Relaxed structures: P-4m2 AlInP2(100) [zincblende (110)] on P-3m1 BaMg2As2(0001)

4 cells of AlInP2(100) on 5 of BaMg2As2(0001), with [010] along [1-100]; the film is strained by −1.8% and −3.2% in the plane and +1.8% along its normal. The learned potential PET-MAD placed the film on the substrate, for up to three pairs of terminations. DFT then relaxed up to 6 Å on each side of the interface, with the rest of the substrate held and the rest of the film rigid, and the same atoms of each slab alone.

The interface (20 Al, 30 As, 15 Ba, 20 In, 30 Mg and 40 P atoms), relaxed in r2SCAN+rVV10:
155
Lattice="0 7.7389 0 -11.1701 -3.8694 0 0 0 56" pbc="T T F"
Mg -8.941 -2.578 6.999
Mg -6.707 1.292 6.999
Mg -2.239 1.292 6.999
Mg -4.473 5.161 6.999
Mg -0.004 5.161 6.999
As -6.705 -1.29 7.576
As -8.939 2.58 7.576
As -4.471 2.58 7.576
As -0.003 2.58 7.576
As -2.237 6.449 7.576
Ba -11.168 -3.865 9.773
Ba -8.934 0.005 9.773
Ba -4.466 0.005 9.773
Ba -6.7 3.874 9.773
Ba -2.232 3.874 9.773
As -8.936 -2.58 11.879
As -6.702 1.29 11.879
As -2.234 1.29 11.879
As -4.468 5.159 11.879
As 0 5.159 11.879
Mg -6.702 -1.29 12.678
Mg -8.936 2.58 12.678
Mg -4.468 2.58 12.678
Mg 0 2.58 12.678
Mg -2.234 6.449 12.678
Mg -8.936 -2.58 14.575
Mg -6.702 1.29 14.575
Mg -2.234 1.29 14.575
Mg -4.468 5.159 14.575
Mg 0 5.159 14.575
As -6.702 -1.29 15.373
As -8.936 2.58 15.373
As -4.468 2.58 15.373
As 0 2.58 15.373
As -2.234 6.449 15.373
Ba -8.936 0 17.491
Ba -4.468 0 17.491
Ba 0 0 17.491
Ba -6.702 3.869 17.491
Ba -2.234 3.869 17.491
As -8.936 -2.58 19.608
As -6.702 1.29 19.608
As -2.234 1.29 19.608
As -4.468 5.159 19.608
As 0 5.159 19.608
Mg -6.702 -1.29 20.407
Mg -8.936 2.58 20.407
Mg -4.468 2.58 20.407
Mg 0 2.58 20.407
Mg -2.234 6.449 20.407
Mg -8.936 -2.58 22.304
Mg -6.702 1.29 22.304
Mg -2.234 1.29 22.304
Mg -4.468 5.159 22.304
Mg 0 5.159 22.304
As -6.702 -1.29 23.102
As -8.936 2.58 23.102
As -4.468 2.58 23.102
As 0 2.58 23.102
As -2.234 6.449 23.102
Ba -8.931 0.039 25.211
Ba -4.493 -0.011 25.223
Ba -11.154 3.8 25.177
Ba -2.247 3.896 25.196
Ba -6.68 3.873 25.281
As -2.186 1.265 26.962
As -9.037 -2.58 27.097
As -6.457 1.359 27.47
As -11.092 1.319 27.611
As -4.642 5.158 27.748
Mg -0.062 2.517 27.918
Mg -7.055 -1.17 28.035
Mg -2.389 6.627 28.138
Mg -8.76 2.741 28.243
Mg -3.982 2.603 28.282
In -6.278 1.112 30.349
P -2.07 3.013 30.291
In -5.844 4.944 30.303
In -0.371 4.921 30.299
P -7.599 -0.963 30.468
P -7.645 3.162 30.483
P -1.998 6.792 30.566
In -0.675 1.062 30.873
P -4.53 1.085 32.293
P -10.053 1.04 32.361
Al -3.139 2.982 32.437
P -4.484 4.894 32.419
Al -8.699 -0.875 32.504
Al -3.243 -0.873 32.522
Al -8.751 3.003 32.508
P -10.057 -2.785 32.551
In -5.918 1.072 34.422
In -0.358 4.929 34.431
P -7.509 -0.861 34.533
In -0.432 1.066 34.545
P -7.542 2.973 34.528
P -1.974 3.014 34.498
In -5.972 4.91 34.466
P -1.975 6.851 34.517
P -10.096 -2.813 36.531
Al -8.783 -0.876 36.53
Al -3.198 -0.876 36.53
P -10.096 1.057 36.531
P -4.511 1.057 36.531
Al -8.783 2.994 36.53
Al -3.198 2.994 36.53
P -4.511 4.926 36.531
P -7.563 -0.866 38.566
In -5.987 1.066 38.566
In -0.402 1.066 38.566
P -7.563 3.004 38.566
P -1.978 3.004 38.566
In -5.987 4.936 38.566
In -0.402 4.936 38.566
P -1.978 6.873 38.566
P -10.096 -2.813 40.602
Al -8.783 -0.876 40.601
Al -3.198 -0.876 40.601
P -10.096 1.057 40.602
P -4.511 1.057 40.602
Al -8.783 2.994 40.601
Al -3.198 2.994 40.601
P -4.511 4.926 40.602
P -7.563 -0.866 42.636
In -5.987 1.066 42.637
In -0.402 1.066 42.637
P -7.563 3.004 42.636
P -1.978 3.004 42.636
In -5.987 4.936 42.637
In -0.402 4.936 42.637
P -1.978 6.873 42.636
Al -8.806 -0.864 44.638
Al -3.221 -0.864 44.638
Al -8.806 3.006 44.638
Al -3.221 3.006 44.638
P -10.128 -2.799 44.705
P -10.128 1.071 44.705
P -4.543 1.071 44.705
P -4.543 4.94 44.705
P -7.541 -0.866 46.642
P -7.541 3.003 46.642
P -1.956 3.003 46.642
P -1.956 6.872 46.642
In -5.964 1.068 46.834
In -0.379 1.068 46.834
In -5.964 4.937 46.834
In -0.379 4.937 46.834
Al -9.165 -0.863 48.31
Al -3.58 -0.863 48.31
Al -9.165 3.007 48.31
Al -3.58 3.007 48.31
P -10.217 -2.799 49.018
P -10.217 1.07 49.018
P -4.632 1.07 49.018
P -4.632 4.939 49.018

The strained slab of P-4m2 AlInP2(100) [zincblende (110)] alone (20 Al, 20 In and 40 P atoms), relaxed in r2SCAN+rVV10:
80
Lattice="0 7.7389 0 -11.1701 -3.8694 0 0 0 32" pbc="T T F"
P -7.769 -0.877 6.609
P -7.769 2.993 6.609
P -2.184 2.993 6.609
P -2.184 6.862 6.609
In -6.379 1.058 7.19
In -0.794 1.058 7.19
In -6.379 4.927 7.19
In -0.794 4.927 7.19
P -10.099 -2.812 8.824
Al -8.771 -0.877 8.753
Al -3.186 -0.877 8.753
P -10.099 1.058 8.824
P -4.514 1.058 8.824
Al -8.771 2.992 8.753
Al -3.186 2.992 8.753
P -4.514 4.927 8.824
P -7.579 -0.877 10.839
P -7.579 2.993 10.839
P -1.994 2.992 10.839
P -1.994 6.862 10.839
In -5.993 1.058 10.877
In -0.408 1.058 10.877
In -5.993 4.927 10.877
In -0.408 4.927 10.877
P -10.087 -2.815 12.891
Al -8.774 -0.878 12.891
Al -3.189 -0.878 12.891
P -10.087 1.055 12.891
P -4.502 1.055 12.891
Al -8.774 2.992 12.891
Al -3.189 2.992 12.891
P -4.502 4.924 12.891
P -7.554 -0.868 14.926
In -5.978 1.064 14.927
In -0.393 1.064 14.927
P -7.554 3.002 14.926
P -1.969 3.002 14.926
In -5.978 4.934 14.927
In -0.393 4.934 14.927
P -1.969 6.871 14.926
P -10.087 -2.815 16.962
Al -8.774 -0.878 16.962
Al -3.189 -0.878 16.962
P -10.087 1.055 16.962
P -4.502 1.055 16.962
Al -8.774 2.992 16.962
Al -3.189 2.992 16.962
P -4.502 4.924 16.962
P -7.554 -0.868 18.997
In -5.978 1.064 18.998
In -0.393 1.064 18.998
P -7.554 3.002 18.997
P -1.969 3.002 18.997
In -5.978 4.934 18.998
In -0.393 4.934 18.998
P -1.969 6.871 18.997
Al -8.797 -0.866 20.999
Al -3.212 -0.866 20.999
Al -8.797 3.004 20.999
Al -3.212 3.004 20.999
P -10.119 -2.801 21.066
P -10.119 1.069 21.066
P -4.534 1.069 21.066
P -4.534 4.938 21.066
P -7.532 -0.868 23.003
P -7.532 3.001 23.003
P -1.947 3.001 23.003
P -1.947 6.87 23.003
In -5.955 1.066 23.194
In -0.37 1.066 23.194
In -5.955 4.935 23.194
In -0.37 4.935 23.194
Al -9.156 -0.865 24.67
Al -3.571 -0.865 24.67
Al -9.156 3.005 24.67
Al -3.571 3.005 24.67
P -10.208 -2.801 25.379
P -10.208 1.068 25.379
P -4.623 1.068 25.379
P -4.623 4.938 25.379

The interface (20 Al, 30 As, 15 Ba, 20 In, 30 Mg and 40 P atoms), relaxed in r2SCAN+rVV10:
155
Lattice="0 7.7389 0 -11.1701 -3.8694 0 0 0 56" pbc="T T F"
Mg -8.941 -2.578 7.087
Mg -6.707 1.292 7.087
Mg -2.239 1.292 7.087
Mg -4.473 5.161 7.087
Mg -0.004 5.161 7.087
As -6.705 -1.29 7.664
As -8.939 2.58 7.664
As -4.471 2.58 7.664
As -0.003 2.58 7.664
As -2.237 6.449 7.664
Ba -11.168 -3.865 9.861
Ba -8.934 0.005 9.861
Ba -4.466 0.005 9.861
Ba -6.7 3.874 9.861
Ba -2.232 3.874 9.861
As -8.936 -2.58 11.967
As -6.702 1.29 11.967
As -2.234 1.29 11.967
As -4.468 5.159 11.967
As 0 5.159 11.967
Mg -6.702 -1.29 12.765
Mg -8.936 2.58 12.765
Mg -4.468 2.58 12.765
Mg 0 2.58 12.765
Mg -2.234 6.449 12.765
Mg -8.936 -2.58 14.663
Mg -6.702 1.29 14.663
Mg -2.234 1.29 14.663
Mg -4.468 5.159 14.663
Mg 0 5.159 14.663
As -6.702 -1.29 15.461
As -8.936 2.58 15.461
As -4.468 2.58 15.461
As 0 2.58 15.461
As -2.234 6.449 15.461
Ba -8.936 0 17.578
Ba -4.468 0 17.578
Ba 0 0 17.578
Ba -6.702 3.869 17.578
Ba -2.234 3.869 17.578
As -8.936 -2.58 19.696
As -6.702 1.29 19.696
As -2.234 1.29 19.696
As -4.468 5.159 19.696
As 0 5.159 19.696
Mg -6.702 -1.29 20.494
Mg -8.936 2.58 20.494
Mg -4.468 2.58 20.494
Mg 0 2.58 20.494
Mg -2.234 6.449 20.494
Mg -8.936 -2.58 22.392
Mg -6.702 1.29 22.392
Mg -2.234 1.29 22.392
Mg -4.468 5.159 22.392
Mg 0 5.159 22.392
As -6.702 -1.29 23.19
As -8.936 2.58 23.19
As -4.468 2.58 23.19
As 0 2.58 23.19
As -2.234 6.449 23.19
Ba -8.952 0.046 25.312
Ba -4.503 -0.007 25.291
Ba -11.153 3.787 25.268
Ba -2.226 3.899 25.276
Ba -6.664 3.872 25.382
As -2.2 1.265 26.973
As -9.048 -2.575 27.138
As -6.412 1.342 27.598
As -11.084 1.307 27.837
As -4.669 5.144 28.021
Mg -7.03 -1.202 28.055
Mg -0.084 2.486 28.056
Mg -2.421 6.656 28.197
Mg -8.767 2.759 28.296
Mg -3.96 2.593 28.36
P -1.85 3.023 30.223
Al -6.365 1.162 30.298
Al -0.488 4.996 30.345
P -7.456 3.205 30.391
Al -5.919 5.022 30.389
P -7.402 -0.888 30.454
P -1.778 6.933 30.53
Al -0.756 1.152 31.025
P -4.868 1.167 32.313
P -10.38 1.112 32.394
In -8.772 -0.787 32.518
In -3.321 -0.783 32.51
In -8.784 3.049 32.478
In -3.183 3.018 32.456
P -4.761 4.942 32.458
P -10.329 -2.727 32.658
P -7.286 -0.803 34.53
Al -5.973 1.14 34.463
P -7.329 3.047 34.524
P -1.744 3.072 34.512
Al -6 4.973 34.505
Al -0.409 5.006 34.477
P -1.774 6.924 34.506
Al -0.472 1.12 34.599
P -10.371 -2.743 36.555
In -8.795 -0.811 36.556
In -3.21 -0.81 36.556
P -10.371 1.127 36.555
P -4.786 1.127 36.555
In -8.795 3.059 36.556
In -3.21 3.059 36.556
P -4.786 4.996 36.555
P -7.319 -0.82 38.591
Al -6.006 1.117 38.591
Al -0.421 1.117 38.591
P -7.319 3.049 38.591
P -1.734 3.049 38.591
Al -6.006 4.986 38.591
Al -0.421 4.986 38.591
P -1.734 6.919 38.591
P -10.371 -2.743 40.626
In -8.795 -0.811 40.627
In -3.21 -0.81 40.627
P -10.371 1.127 40.626
P -4.786 1.127 40.626
In -8.795 3.059 40.627
In -3.21 3.059 40.627
P -4.786 4.996 40.626
P -7.319 -0.82 42.662
Al -6.006 1.117 42.661
Al -0.421 1.117 42.661
P -7.319 3.049 42.662
P -1.734 3.049 42.662
Al -6.006 4.986 42.661
Al -0.421 4.986 42.661
P -1.734 6.919 42.662
P -10.399 -2.752 44.713
In -8.815 -0.817 44.66
In -3.23 -0.817 44.66
P -10.399 1.118 44.713
P -4.814 1.118 44.713
In -8.815 3.052 44.66
In -3.23 3.052 44.66
P -4.814 4.987 44.713
P -7.342 -0.818 46.719
P -7.342 3.052 46.719
P -1.757 3.052 46.719
P -1.757 6.921 46.719
Al -6.024 1.117 46.791
Al -0.439 1.117 46.791
Al -6.024 4.986 46.791
Al -0.439 4.986 46.791
In -9.22 -0.817 48.334
In -3.635 -0.817 48.334
In -9.22 3.052 48.334
In -3.635 3.052 48.334
P -10.595 -2.752 48.932
P -10.595 1.117 48.932
P -5.01 1.117 48.932
P -5.01 4.987 48.932

The strained slab of P-4m2 AlInP2(100) [zincblende (110)] alone (20 Al, 20 In and 40 P atoms), relaxed in r2SCAN+rVV10:
80
Lattice="0 7.7389 0 -11.1701 -3.8694 0 0 0 32" pbc="T T F"
P -7.453 -0.811 6.595
P -7.453 3.059 6.595
P -1.868 3.058 6.595
P -1.868 6.928 6.595
Al -6.398 1.124 7.317
Al -0.813 1.123 7.317
Al -6.398 4.993 7.317
Al -0.813 4.993 7.318
In -8.771 -0.811 8.788
In -3.186 -0.811 8.788
In -8.771 3.058 8.788
In -3.185 3.058 8.788
P -10.354 -2.746 8.985
P -10.354 1.123 8.985
P -4.769 1.123 8.985
P -4.769 4.992 8.985
P -7.361 -0.812 10.924
P -7.361 3.058 10.924
P -1.776 3.058 10.924
P -1.776 6.927 10.924
Al -6.03 1.123 10.996
Al -0.445 1.123 10.996
Al -6.03 4.992 10.996
Al -0.445 4.993 10.996
P -10.377 -2.745 13.002
In -8.8 -0.813 13.003
In -3.215 -0.813 13.003
P -10.377 1.124 13.002
P -4.792 1.124 13.002
In -8.8 3.056 13.003
In -3.215 3.056 13.003
P -4.792 4.994 13.002
P -7.324 -0.823 15.038
Al -6.011 1.114 15.037
Al -0.426 1.114 15.037
P -7.324 3.047 15.038
P -1.739 3.047 15.038
Al -6.011 4.984 15.037
Al -0.426 4.984 15.037
P -1.739 6.916 15.038
P -10.377 -2.745 17.073
In -8.8 -0.813 17.073
In -3.215 -0.813 17.073
P -10.377 1.124 17.073
P -4.792 1.124 17.073
In -8.8 3.056 17.073
In -3.215 3.056 17.073
P -4.792 4.994 17.073
P -7.324 -0.823 19.108
Al -6.011 1.114 19.108
Al -0.426 1.114 19.108
P -7.324 3.047 19.108
P -1.739 3.047 19.108
Al -6.011 4.984 19.108
Al -0.426 4.984 19.108
P -1.739 6.916 19.108
In -8.82 -0.82 21.107
In -3.235 -0.82 21.107
In -8.82 3.05 21.107
In -3.235 3.05 21.107
P -10.405 -2.754 21.16
P -10.405 1.115 21.16
P -4.82 1.115 21.16
P -4.82 4.985 21.16
P -7.347 -0.82 23.166
Al -6.029 1.115 23.238
Al -0.444 1.115 23.238
P -7.347 3.049 23.166
P -1.762 3.049 23.166
Al -6.029 4.984 23.238
Al -0.444 4.984 23.238
P -1.762 6.919 23.166
In -9.225 -0.819 24.78
In -3.64 -0.82 24.78
In -9.225 3.05 24.78
In -3.64 3.05 24.78
P -10.6 -2.755 25.378
P -10.6 1.115 25.378
P -5.015 1.115 25.378
P -5.015 4.984 25.378
